Relaxed point defects in Ba3LiCu2Se3F3 (Pmmn)

Each is one defect in a periodic cell, named by the atoms that it adds and removes. Nearby atoms may have rearranged, and its site needn't be the most stable one. Unless it was free, the lattice is the bulk crystal's, which may come from another functional.

O in place of one F atom (Ba18Cu12F17Li6OSe18, charge -1), loosely relaxed in r2SCAN:
72
Lattice="0 -4.2446 -9.1924 0 -8.4892 9.1924 -12.7316 0 0" pbc="T T T"
Se -11.698 -5.322 -5.977
Se -7.403 -5.302 -6.016
Se -3.193 -5.318 -5.976
Cu -11.681 -7.43 -4.579
Cu -7.419 -7.4 -4.593
Li -3.177 -7.422 -4.585
Li -9.548 -5.295 -4.613
Cu -5.32 -5.316 -4.621
Cu -1.067 -5.304 -4.598
Cu -11.689 -3.165 -4.587
Cu -7.432 -3.187 -4.597
Li -3.16 -3.19 -4.619
Se -9.541 -7.423 -3.221
Se -5.325 -7.429 -3.191
Se -1.044 -7.429 -3.175
Se -9.544 -3.189 -3.221
Se -5.326 -3.191 -3.206
Se -1.041 -3.193 -3.185
Ba -7.421 -9.54 -1.596
Ba -3.185 -9.542 -1.56
Ba -11.678 -5.302 -1.572
Ba -7.418 -5.315 -1.588
Ba -3.182 -5.303 -1.565
Ba -7.422 -1.071 -1.599
Ba -3.192 -1.081 -1.58
Ba -11.68 -9.638 -1.479
Ba -11.667 -0.983 -1.483
O -11.664 -11.675 -0.002
F -7.414 -11.674 -0.035
F -3.195 -11.68 -0.035
F -9.481 -9.475 0.002
F -5.311 -9.544 -0.003
F -1.131 -9.477 0.006
F -11.665 -7.41 0.036
F -7.418 -7.413 0.006
F -3.194 -7.408 0.006
F -9.541 -5.305 -0.002
F -5.306 -5.304 -0.008
F -1.067 -5.31 0.003
F -11.668 -3.201 0.031
F -7.417 -3.203 -0.003
F -3.192 -3.201 0.003
F -9.476 -1.138 -0.007
F -5.309 -1.073 -0.011
F -1.133 -1.132 -0.004
Ba -9.642 -11.683 1.461
Ba -0.974 -11.667 1.484
Ba -5.299 -11.677 1.564
Ba -9.543 -7.414 1.586
Ba -5.303 -7.423 1.574
Ba -1.066 -7.427 1.598
Ba -9.553 -3.185 1.575
Ba -5.303 -3.187 1.574
Ba -1.058 -3.192 1.587
Se -7.405 -9.557 3.178
Se -3.195 -9.551 3.214
Se -11.696 -9.529 3.21
Se -11.693 -5.301 3.199
Se -7.399 -5.299 3.198
Se -3.188 -5.301 3.234
Li -9.557 -9.565 4.589
Cu -5.319 -9.552 4.566
Cu -1.055 -9.569 4.589
Cu -11.676 -7.429 4.617
Cu -7.404 -7.447 4.592
Li -3.186 -7.438 4.595
Li -9.558 -5.298 4.609
Cu -5.318 -5.311 4.594
Cu -1.042 -5.301 4.617
Se -9.521 -7.427 5.944
Se -5.32 -7.432 6
Se -1.062 -7.432 5.984
